Relaxed point defects in CdAs2 (I4122)

Each is one defect in a periodic cell, named by the atoms that it adds and removes. Nearby atoms may have rearranged, and its site needn't be the most stable one. Unless it was free, the lattice is the bulk crystal's, which may come from another functional.

As in place of one Cd atom (As33Cd15, charge +1), relaxed in r2SCAN+rVV10:
48
Lattice="-7.9814 7.9814 0 -7.9814 -7.9814 0 -7.9814 0 9.3786" pbc="T T T"
As -7.935 7.843 0.005
As -3.479 -1.944 0.534
As -12.451 1.979 0.549
As -11.514 -2.006 0.596
As -4.477 2.021 0.597
Cd -8.042 -4.003 1.193
Cd -7.947 4.002 1.183
As -1.973 -0.416 1.728
As -5.978 0.482 1.745
As -9.987 -0.476 1.75
As -13.952 0.49 1.781
Cd -11.98 4.023 2.287
Cd -11.983 -3.991 2.374
As -16.398 -1.952 2.898
As -8.494 -1.999 2.931
As -15.482 1.998 2.929
As -7.499 1.992 2.943
Cd -11.939 0.001 3.55
Cd -4.055 0.001 3.551
As -9.952 4.489 4.03
As -9.997 -3.515 4.118
As -13.952 3.523 4.069
As -13.962 -4.495 4.151
Cd -15.954 0.022 4.711
Cd -8.015 -0.002 4.663
As -11.47 5.98 5.236
As -11.524 -2.008 5.298
As -12.443 2.012 5.268
As -12.488 -6.02 5.353
Cd -15.945 -3.92 5.846
Cd -15.948 3.96 5.799
As -17.943 -0.498 6.445
As -9.999 -0.456 6.434
As -13.953 0.504 6.442
As -6.018 0.388 6.47
Cd -11.995 4.017 7.008
Cd -12.002 -3.995 7.081
As -8.477 -1.999 7.542
As -16.449 -2.01 7.647
As -15.476 2.02 7.62
As -15.526 -6.085 7.673
Cd -19.956 -0.046 8.194
Cd -11.971 0.061 8.193
As -14.023 -4.525 8.83
As -17.982 -3.526 8.788
As -13.961 3.538 8.793
As -17.932 4.492 8.806
Cd -15.979 0.03 9.374

As in place of one Cd atom (As33Cd15, charge +3), relaxed in r2SCAN+rVV10:
48
Lattice="-7.9814 7.9814 0 -7.9814 -7.9814 0 -7.9814 0 9.3786" pbc="T T T"
As -3.473 -1.917 0.548
As -12.534 1.888 0.536
As -11.526 -2.046 0.605
As -4.432 2.032 0.603
Cd -8.099 -4.011 1.204
Cd -7.883 4.002 1.17
As -9.968 -0.518 1.717
As -1.901 -0.411 1.689
As -14.073 0.397 1.688
As -5.979 0.523 1.712
Cd -12.014 3.991 2.258
Cd -11.967 -3.987 2.407
As -16.36 -1.969 2.886
As -15.582 1.941 2.889
As -7.478 2.018 2.945
As -8.461 -1.996 2.953
Cd -4.36 -0.166 3.645
Cd -11.688 0.112 3.585
As -14.023 3.479 3.993
As -9.934 4.45 3.961
As -13.904 -4.523 4.171
As -9.982 -3.461 4.163
Cd -16.015 0.01 4.725
Cd -8.022 0.045 4.658
As -12.526 1.986 5.212
As -11.465 5.901 5.21
As -12.448 -6.045 5.405
As -11.489 -1.954 5.373
Cd -15.837 -3.689 5.742
Cd -16.062 3.733 5.792
As -18.001 -0.529 6.424
As -13.974 0.451 6.421
As -9.959 -0.387 6.492
As -6.036 0.389 6.49
Cd -11.963 3.943 6.973
Cd -12.013 -3.969 7.116
As -15.442 1.985 7.649
As -15.567 -6.068 7.673
As -16.503 -2.017 7.651
As -16.434 6.043 7.66
Cd -19.982 -0.113 8.184
Cd -11.99 0.084 8.197
As -14.064 -4.536 8.848
As -18.002 -3.568 8.781
As -13.915 3.53 8.771
As -17.902 4.508 8.847
Cd -15.962 -0.011 9.366
As -8.016 -0.031 9.357

As in place of one Cd atom (As33Cd15, charge -1), relaxed in r2SCAN+rVV10:
48
Lattice="-7.9814 7.9814 0 -7.9814 -7.9814 0 -7.9814 0 9.3786" pbc="T T T"
As -11.448 -2.102 0.621
As -3.505 -1.947 0.582
As -12.332 1.952 0.626
As -4.532 1.991 0.584
Cd -7.973 -4.048 1.162
Cd -7.955 4.135 1.186
As -9.997 -0.496 1.728
As -1.981 -0.345 1.665
As -6.037 0.491 1.785
As -13.948 0.609 1.89
Cd -11.963 -4.066 2.347
Cd -11.947 4.009 2.312
As -8.485 -2.012 2.894
As -16.476 -1.862 2.921
As -7.576 2.047 2.896
As -15.498 2.066 3.031
Cd -3.852 0.087 3.461
Cd -11.935 0.022 3.563
As -14.011 -4.435 4.082
As -10.001 -3.527 4.076
As -13.945 3.583 4.13
As -9.98 4.562 4.089
Cd -8.039 0.003 4.607
Cd -16.132 0.076 4.798
As -12.456 -5.938 5.209
As -11.537 -2.025 5.257
As -12.452 2.027 5.311
As -11.524 6.035 5.286
Cd -15.981 4.002 5.811
Cd -15.927 -3.891 5.856
As -5.951 0.444 6.229
As -10.018 -0.462 6.386
As -13.98 0.503 6.444
As -18.055 -0.462 6.599
Cd -12.026 4.065 7.029
Cd -11.949 -4.035 7.059
As -8.481 -1.979 7.47
As -16.477 -2.003 7.646
As -15.511 2.024 7.613
As -15.391 -6.233 7.738
Cd -11.998 -0.004 8.193
Cd -20.579 -0.437 8.348
As -13.925 -4.605 8.827
As -17.933 -3.603 8.792
As -13.992 3.537 8.791
As -17.924 4.53 8.772
As -23.237 -0.315 9.305
Cd -15.965 0.029 9.376

As in place of one Cd atom (As33Cd15, charge -3), relaxed in r2SCAN+rVV10:
48
Lattice="-7.9814 7.9814 0 -7.9814 -7.9814 0 -7.9814 0 9.3786" pbc="T T T"
Cd -7.957 -0.016 0.007
As -7.236 7.198 0.017
As -11.422 -2.071 0.598
As -3.39 -1.998 0.585
As -12.472 1.868 0.601
As -4.415 1.918 0.587
Cd -7.479 4.719 1.083
Cd -7.942 -4.033 1.191
As -9.984 -0.476 1.737
As -1.908 -0.399 1.728
As -6.04 0.542 1.807
As -13.98 0.458 1.942
Cd -12.02 -3.993 2.316
Cd -11.924 3.921 2.261
As -7.579 2.219 2.74
As -8.462 -1.979 2.916
As -15.508 1.99 3.027
As -16.561 -1.902 3.162
Cd -3.85 0.141 3.469
Cd -11.963 -0.044 3.562
As -14.045 -4.308 4.039
As -9.983 -3.525 4.054
As -13.926 3.509 4.102
As -10.133 4.564 4.208
Cd -8.105 0.225 4.504
Cd -16.206 0.096 4.889
As -12.528 -5.848 5.181
As -11.493 -2.033 5.29
As -12.422 1.976 5.299
As -11.656 6.096 5.368
Cd -15.967 3.921 5.775
Cd -16.087 -4.062 5.896
As -6.085 0.604 6.23
As -9.948 -0.479 6.393
As -13.955 0.437 6.423
As -18.169 -0.384 6.668
Cd -11.971 4.021 7.021
Cd -11.89 -4.064 7.113
As -8.418 -2.051 7.436
As -15.559 -6.002 7.605
As -16.521 -1.928 7.593
As -15.446 1.979 7.608
Cd -11.959 -0.074 8.187
Cd -20.745 -0.496 8.302
As -13.872 3.415 8.746
As -13.963 -4.553 8.792
As -17.898 -3.569 8.795
As -17.83 4.45 8.773

As in place of one Cd atom (As33Cd15, charge +2, atomic moments summing to 0.6 μB), relaxed in r2SCAN+rVV10:
48
Lattice="-7.9814 7.9814 0 -7.9814 -7.9814 0 -7.9814 0 9.3786" pbc="T T T"
As -3.474 -1.93 0.542
As -12.483 1.95 0.541
As -11.52 -2.016 0.602
As -4.452 2.037 0.594
Cd -8.068 -3.998 1.198
Cd -7.917 3.999 1.175
As -9.979 -0.487 1.739
As -1.923 -0.42 1.703
As -5.968 0.505 1.725
As -13.994 0.478 1.762
Cd -11.99 4.013 2.28
Cd -11.976 -3.982 2.39
As -16.365 -1.962 2.894
As -8.475 -1.987 2.941
As -15.532 1.989 2.922
As -7.482 2.002 2.941
Cd -4.153 -0.057 3.57
Cd -11.862 0.034 3.553
As -13.979 3.514 4.04
As -9.93 4.467 3.997
As -9.983 -3.483 4.14
As -13.931 -4.513 4.166
Cd -15.981 0.025 4.719
Cd -8.014 0.024 4.663
As -12.475 2.004 5.24
As -11.451 5.953 5.214
As -11.512 -1.982 5.332
As -12.46 -6.035 5.379
Cd -15.899 -3.832 5.811
Cd -15.984 3.885 5.807
As -17.962 -0.505 6.438
As -13.96 0.487 6.432
As -9.985 -0.422 6.458
As -6.023 0.389 6.482
Cd -11.978 3.997 6.988
Cd -12.009 -3.983 7.093
As -8.488 -1.987 7.587
As -15.457 2.011 7.631
As -15.547 -6.08 7.677
As -16.468 -2.008 7.65
Cd -19.963 -0.071 8.191
Cd -11.977 0.078 8.196
As -14.043 -4.527 8.836
As -17.99 -3.534 8.786
As -13.936 3.545 8.78
As -17.93 4.487 8.83
Cd -15.975 0.023 9.372
As -15.931 7.882 9.377

As in place of one Cd atom (As33Cd15, charge -2, atomic moments summing to 0.5 μB), relaxed in r2SCAN+rVV10:
48
Lattice="-7.9814 7.9814 0 -7.9814 -7.9814 0 -7.9814 0 9.3786" pbc="T T T"
Cd -7.98 0.004 0
As -7.091 7.02 0.023
As -11.426 -2.053 0.605
As -3.441 -1.983 0.596
As -12.449 1.912 0.592
As -4.443 1.974 0.572
Cd -7.951 -4.014 1.176
Cd -7.682 4.491 1.153
As -9.985 -0.468 1.749
As -1.914 -0.413 1.714
As -6.019 0.547 1.774
As -13.994 0.515 1.89
Cd -12.002 -3.986 2.323
Cd -11.915 3.936 2.285
As -7.561 2.165 2.787
As -8.457 -1.972 2.918
As -15.54 2.01 3
As -16.543 -1.889 3.135
Cd -11.996 -0.037 3.544
Cd -3.864 0.104 3.46
As -14.012 -4.352 4.052
As -9.983 -3.495 4.066
As -13.942 3.503 4.091
As -10.077 4.558 4.185
Cd -8.08 0.169 4.55
Cd -16.195 0.124 4.863
As -12.491 -5.888 5.187
As -11.5 -2.005 5.293
As -12.423 1.995 5.288
As -11.624 6.064 5.347
Cd -15.977 3.937 5.777
Cd -16.062 -4.084 5.905
As -6.062 0.6 6.25
As -9.964 -0.454 6.417
As -13.966 0.486 6.433
As -18.133 -0.409 6.636
Cd -11.969 4.014 7.027
Cd -11.924 -4.051 7.086
As -8.45 -2.033 7.456
As -15.547 -6.035 7.64
As -16.491 -1.942 7.591
As -15.483 2.008 7.616
Cd -11.98 -0.048 8.203
Cd -20.622 -0.414 8.277
As -13.911 3.473 8.745
As -13.968 -4.542 8.786
As -17.904 -3.542 8.793
As -17.881 4.474 8.771

One interstitial Cd atom (As64Cd33, charge +2), relaxed in r2SCAN+rVV10:
97
Lattice="7.9814 -7.9814 -9.3786 -7.9814 -7.9814 -9.3786 7.9814 7.9814 -9.3786" pbc="T T T"
As 8.475 -5.982 -25.211
Cd 7.989 -7.968 -23.448
As 4.496 -9.974 -22.871
As 3.509 -5.982 -22.862
Cd 7.987 -4.002 -22.273
As 6.004 -8.455 -21.691
Cd 4.015 -3.997 -21.107
As 8.475 -5.985 -20.509
As 7.518 -2.005 -20.515
Cd 4.004 -7.974 -19.946
As 1.965 -12.411 -19.407
As 2.012 -4.447 -19.359
As 9.993 -4.479 -19.326
As 6.002 -3.523 -19.339
Cd 7.984 -7.974 -18.763
Cd 0.001 -15.935 -18.747
Cd 8.019 -0.032 -18.749
As 4.484 -9.952 -18.174
As 3.515 -5.977 -18.192
As 4.51 -1.986 -18.169
As 12.488 -1.998 -18.173
Cd -0.003 -11.977 -17.579
Cd 0.035 -3.958 -17.592
Cd 7.98 -4.018 -17.593
As 5.992 -8.428 -16.989
As 1.991 -7.479 -17.012
As 6.033 -0.504 -16.961
As 13.985 -0.465 -16.999
As 2.013 0.496 -17.013
As 9.993 0.46 -16.983
Cd 3.981 -3.982 -16.454
Cd 3.964 -11.943 -16.431
As -0.469 -9.974 -15.835
As 0.496 -5.963 -15.819
As 8.432 -5.978 -15.761
As -0.461 -1.978 -15.831
As 7.571 -2.021 -15.799
As 8.48 1.988 -15.826
Cd 3.937 -8.025 -15.272
Cd 4.003 0.01 -15.249
Cd 11.994 0.011 -15.233
As 2.007 -12.445 -14.654
As -1.978 -11.494 -14.651
As 10.05 -4.492 -14.699
As 2.02 -4.444 -14.661
As -1.962 -3.511 -14.652
As 5.961 -3.498 -14.671
Cd 0.019 -7.976 -14.082
Cd 7.973 0.034 -14.054
As -3.486 -9.977 -13.472
As 4.463 -9.974 -13.502
As -4.426 -5.988 -13.481
As 3.513 -5.988 -13.484
As 4.462 -1.998 -13.457
As 3.519 2 -13.484
Cd 6.511 -5.934 -13.423
Cd 0.02 -3.994 -12.882
Cd 8.451 -3.518 -12.875
Cd 7.979 3.971 -12.911
As -1.962 -8.458 -12.311
As 5.967 -8.464 -12.3
As 2.013 -7.527 -12.298
As 5.964 -0.454 -12.317
As 2.004 0.478 -12.309
As 9.981 0.478 -12.304
Cd -3.941 -3.985 -11.733
Cd 3.93 -3.944 -11.692
Cd 4.006 3.981 -11.711
As 8.435 -5.996 -11.198
As 7.563 6.02 -11.168
As 0.495 -6.005 -11.142
As -0.472 -1.991 -11.135
As 7.452 -1.929 -11.078
As 8.475 2.009 -11.139
Cd -3.899 -7.952 -10.519
Cd 3.979 -7.99 -10.515
Cd 3.959 -0.027 -10.533
As -1.991 -3.504 -9.96
As 5.991 -3.543 -9.981
As 6.028 4.499 -9.997
As 1.992 -4.49 -9.948
Cd 7.956 0.085 -9.354
As 3.517 -5.99 -8.78
As -4.497 -5.943 -8.832
As 4.483 -2.02 -8.794
As 3.486 1.962 -8.763
Cd -0.025 -4.065 -8.23
As 5.99 -0.487 -7.624
As 1.966 0.449 -7.559
Cd 4.096 3.96 -7.073
Cd 4.011 -3.999 -7.021
As -0.527 -2.048 -6.51
Cd 4.031 -0.009 -5.856
As 2.005 -4.462 -5.281
As -2.015 -3.532 -5.267
Cd 0.393 -0.399 -4.715
As 2.056 0.491 -2.893

One Cd vacancy (As64Cd31, charge -2), relaxed in r2SCAN+rVV10:
95
Lattice="7.9814 -7.9814 -9.3786 -7.9814 -7.9814 -9.3786 7.9814 7.9814 -9.3786" pbc="T T T"
As 8.467 -6.02 -25.236
Cd 7.981 -7.979 -23.462
As 4.459 -9.96 -22.868
As 3.511 -5.991 -22.878
Cd 8 -3.979 -22.288
As 5.991 -8.463 -21.685
Cd 3.966 -11.95 -21.112
Cd 3.989 -4.004 -21.107
As 8.464 -5.975 -20.51
As 7.503 -1.988 -20.517
Cd 3.987 -7.993 -19.933
As 1.977 -12.476 -19.37
As 1.998 -4.478 -19.342
As 9.986 -4.456 -19.343
As 5.993 -3.518 -19.346
Cd 7.981 -0.001 -18.722
As 4.465 -9.984 -18.171
As 3.509 -5.994 -18.169
As 4.482 -2 -18.17
As 12.489 -1.971 -18.144
Cd -0.003 -12.012 -17.599
Cd -0.006 -3.956 -17.594
Cd 7.988 -3.992 -17.581
As 14.064 -0.409 -17.096
As 1.9 0.413 -17.095
As 5.978 -8.457 -17.004
As 1.987 -7.512 -16.998
As 5.975 -0.477 -16.974
As 9.988 0.476 -16.975
Cd 4.003 -3.994 -16.408
Cd 11.949 -3.958 -16.407
As -0.484 -1.955 -15.859
As -0.48 -9.98 -15.84
As 0.477 -5.982 -15.835
As 8.472 -5.99 -15.829
As 7.5 -1.999 -15.821
As 8.462 2 -15.819
Cd 3.798 -0.057 -15.31
Cd 12.164 0.06 -15.312
Cd 3.976 -8.005 -15.227
As 1.996 -12.475 -14.663
As -1.997 -11.494 -14.655
As 1.994 -4.469 -14.655
As -1.996 -3.481 -14.664
As 9.965 -4.455 -14.646
As 5.994 -3.52 -14.64
Cd -0.003 -7.984 -14.068
Cd 7.981 0 -14.07
As -3.509 -9.976 -13.48
As 4.503 -9.975 -13.471
As 3.505 -5.986 -13.482
As 4.469 -1.987 -13.497
As 3.522 1.986 -13.492
Cd -0.027 -4.005 -12.909
Cd 7.922 -4.182 -12.827
Cd 8.036 4.18 -12.828
As -2.002 -8.454 -12.297
As 6.028 -8.464 -12.275
As 1.998 -7.509 -12.299
As 5.981 -0.474 -12.32
As 1.991 0.487 -12.307
As 9.98 0.475 -12.319
Cd 3.988 -3.977 -11.729
Cd 4.017 3.971 -11.733
As 7.498 -2.004 -11.166
As 8.462 2.007 -11.163
As 0.474 -5.992 -11.137
As -0.483 -2.001 -11.135
As 8.397 -6.071 -11.036
As 7.569 6.076 -11.04
Cd 3.99 0.012 -10.555
Cd -4.033 -7.982 -10.536
Cd 4.024 -7.987 -10.541
As 1.985 -4.464 -9.969
As -2.004 -3.521 -9.964
As 5.981 -3.503 -9.965
As 6.008 4.498 -9.992
Cd 0.001 0.001 -9.38
Cd 7.98 0 -9.417
As -4.506 -6.005 -8.767
As 3.497 -5.981 -8.797
As 4.469 -1.985 -8.79
As 3.518 2.008 -8.795
Cd -0.014 -3.992 -8.202
As 5.991 -0.47 -7.62
As 2.005 0.478 -7.627
Cd -3.968 -4.018 -7.028
Cd 3.978 -3.991 -7.033
As -0.488 -1.988 -6.454
Cd 3.999 0.02 -5.848
As 1.987 -4.462 -5.263
As -1.982 -3.525 -5.27
Cd 0.002 0 -4.675
As 3.481 1.997 -4.095
As 1.956 0.485 -2.896
